Relaxed crystal structures

K3FeO4 (P212121), relaxed in r2SCAN+U:
{"group": "P2_12_12_1", "cell": {"a": 7.636, "b": 7.797, "c": 9.057}, "sites": [["K", "4a", 0.0823, 0.0612, 0.0073], ["K", "4a", 0.2097, 0.2724, 0.7146], ["K", "4a", 0.215, 0.2886, 0.2874], ["Fe", "4a", 0.0249, 0.5086, 0.0047], ["O", "4a", 0.0361, 0.7275, 0.0066], ["O", "4a", 0.0662, 0.9402, 0.6588], ["O", "4a", 0.0719, 0.9718, 0.3263], ["O", "4a", 0.2295, 0.4197, 0.9923]]}

K13Fe4O17 (P1), relaxed in r2SCAN+U:
{"group": "P1", "cell": {"a": 5.875, "b": 10.344, "c": 10.876, "alpha": 91.68, "beta": 103.49, "gamma": 104.47}, "sites": [["K", "1a", 0, 0, 0], ["K", "1a", 0.0428, 0.261, 0.8003], ["K", "1a", 0.1723, 0.3756, 0.1447], ["K", "1a", 0.2265, 0.7979, 0.4644], ["K", "1a", 0.185, 0.0961, 0.3588], ["K", "1a", 0.3776, 0.7137, 0.9671], ["K", "1a", 0.395, 0.005, 0.7556], ["K", "1a", 0.4575, 0.3335, 0.6172], ["K", "1a", 0.5719, 0.6056, 0.3781], ["K", "1a", 0.5869, 0.8984, 0.2455], ["K", "1a", 0.6775, 0.4588, 0.9607], ["K", "1a", 0.7547, 0.7141, 0.7219], ["K", "1a", 0.8697, 0.3138, 0.4291], ["Fe", "1a", 0.1762, 0.5643, 0.672], ["Fe", "1a", 0.6027, 0.1539, 0.056], ["Fe", "1a", 0.816, 0.0053, 0.583], ["Fe", "1a", 0.9689, 0.7191, 0.1422], ["O", "1a", 0.0683, 0.1341, 0.581], ["O", "1a", 0.0797, 0.8747, 0.2269], ["O", "1a", 0.2077, 0.6522, 0.1974], ["O", "1a", 0.2421, 0.7353, 0.7027], ["O", "1a", 0.2625, 0.5523, 0.5331], ["O", "1a", 0.3474, 0.496, 0.7882], ["O", "1a", 0.3742, 0.2341, 0.0227], ["O", "1a", 0.4122, 0.3477, 0.3735], ["O", "1a", 0.4994, 0.9849, 0.0155], ["O", "1a", 0.5544, 0.0527, 0.5313], ["O", "1a", 0.6927, 0.6276, 0.157], ["O", "1a", 0.7683, 0.2242, 0.9531], ["O", "1a", 0.7498, 0.8547, 0.4911], ["O", "1a", 0.7909, 0.1607, 0.2058], ["O", "1a", 0.8746, 0.9885, 0.7421], ["O", "1a", 0.8922, 0.4673, 0.6704], ["O", "1a", 0.9004, 0.7235, 0.9793]]}

Rb13Fe4O17 (P1), relaxed in HSE06:
{"group": "P1", "cell": {"a": 6.12, "b": 11.122, "c": 11.128, "alpha": 89.47, "beta": 76.77, "gamma": 74.04}, "sites": [["Rb", "1a", 0, 0, 0], ["Rb", "1a", 0.013, 0.6886, 0.1192], ["Rb", "1a", 0.1796, 0.9005, 0.6523], ["Rb", "1a", 0.198, 0.1534, 0.4463], ["Rb", "1a", 0.3317, 0.2325, 0.0494], ["Rb", "1a", 0.4388, 0.3697, 0.5902], ["Rb", "1a", 0.4631, 0.6222, 0.3748], ["Rb", "1a", 0.639, 0.8259, 0.9056], ["Rb", "1a", 0.6577, 0.5146, 0.0264], ["Rb", "1a", 0.771, 0.2429, 0.2772], ["Rb", "1a", 0.8043, 0.6214, 0.6331], ["Rb", "1a", 0.8411, 0.8983, 0.3965], ["Rb", "1a", 0.8651, 0.2748, 0.7669], ["Fe", "1a", 0.0429, 0.462, 0.343], ["Fe", "1a", 0.2455, 0.6201, 0.7997], ["Fe", "1a", 0.406, 0.9053, 0.225], ["Fe", "1a", 0.5948, 0.0593, 0.6897], ["O", "1a", 0.1814, 0.0347, 0.2133], ["O", "1a", 0.1991, 0.7615, 0.8751], ["O", "1a", 0.2906, 0.6321, 0.6441], ["O", "1a", 0.3189, 0.1384, 0.68], ["O", "1a", 0.3189, 0.3762, 0.3478], ["O", "1a", 0.3556, 0.8938, 0.3798], ["O", "1a", 0.4438, 0.7634, 0.152], ["O", "1a", 0.4889, 0.5022, 0.8058], ["O", "1a", 0.6608, 0.9025, 0.6622], ["O", "1a", 0.6703, 0.929, 0.1692], ["O", "1a", 0.6736, 0.0656, 0.8275], ["O", "1a", 0.7537, 0.1221, 0.5736], ["O", "1a", 0.8172, 0.2563, 0.0224], ["O", "1a", 0.8837, 0.4001, 0.4593], ["O", "1a", 0.9606, 0.4527, 0.2078], ["O", "1a", 0.98, 0.6199, 0.3658], ["O", "1a", 0.9866, 0.5912, 0.8609]]}

K13Fe4O17 (P-1), relaxed in r2SCAN:
{"group": "P-1", "cell": {"a": 5.739, "b": 10.544, "c": 10.46, "alpha": 87.52, "beta": 104.26, "gamma": 103.95}, "sites": [["K", "1d", 0.5, 0, 0], ["K", "2i", 0.049, 0.9652, 0.2536], ["K", "2i", 0.2057, 0.2461, 0.0389], ["K", "2i", 0.6133, 0.8923, 0.4294], ["K", "2i", 0.8228, 0.4319, 0.1075], ["K", "2i", 0.3611, 0.3693, 0.3634], ["K", "2i", 0.966, 0.6349, 0.3752], ["Fe", "2i", 0.7781, 0.2041, 0.3394], ["Fe", "2i", 0.4029, 0.6513, 0.206], ["O", "1a", 0, 0, 0], ["O", "2i", 0.8481, 0.3694, 0.3591], ["O", "2i", 0.8818, 0.191, 0.201], ["O", "2i", 0.9027, 0.135, 0.484], ["O", "2i", 0.4729, 0.1347, 0.3235], ["O", "2i", 0.6191, 0.7904, 0.1863], ["O", "2i", 0.115, 0.6731, 0.1476], ["O", "2i", 0.3789, 0.5005, 0.1373], ["O", "2i", 0.462, 0.6368, 0.3726]]}

K13Fe4O17 (P-1), relaxed in r2SCAN+U:
{"group": "P-1", "cell": {"a": 7.843, "b": 9.479, "c": 10.275, "alpha": 74.97, "beta": 72.37, "gamma": 59.11}, "sites": [["K", "1d", 0.5, 0, 0], ["K", "2i", 0.5329, 0.2788, 0.1155], ["K", "2i", 0.3413, 0.1425, 0.673], ["K", "2i", 0.1519, 0.9033, 0.2307], ["K", "2i", 0.7588, 0.4852, 0.55], ["K", "2i", 0.9242, 0.4058, 0.922], ["K", "2i", 0.7548, 0.184, 0.4341], ["Fe", "2i", 0.5923, 0.5664, 0.2045], ["Fe", "2i", 0.786, 0.7921, 0.6258], ["O", "1a", 0, 0, 0], ["O", "2i", 0.6856, 0.6912, 0.0932], ["O", "2i", 0.7518, 0.3606, 0.1891], ["O", "2i", 0.5074, 0.65, 0.3567], ["O", "2i", 0.3849, 0.595, 0.155], ["O", "2i", -0.0668, 0.8354, 0.4698], ["O", "2i", 0.564, 0.8174, 0.6033], ["O", "2i", 0.9358, 0.5882, 0.669], ["O", "2i", 0.6867, 0.9151, 0.7545]]}
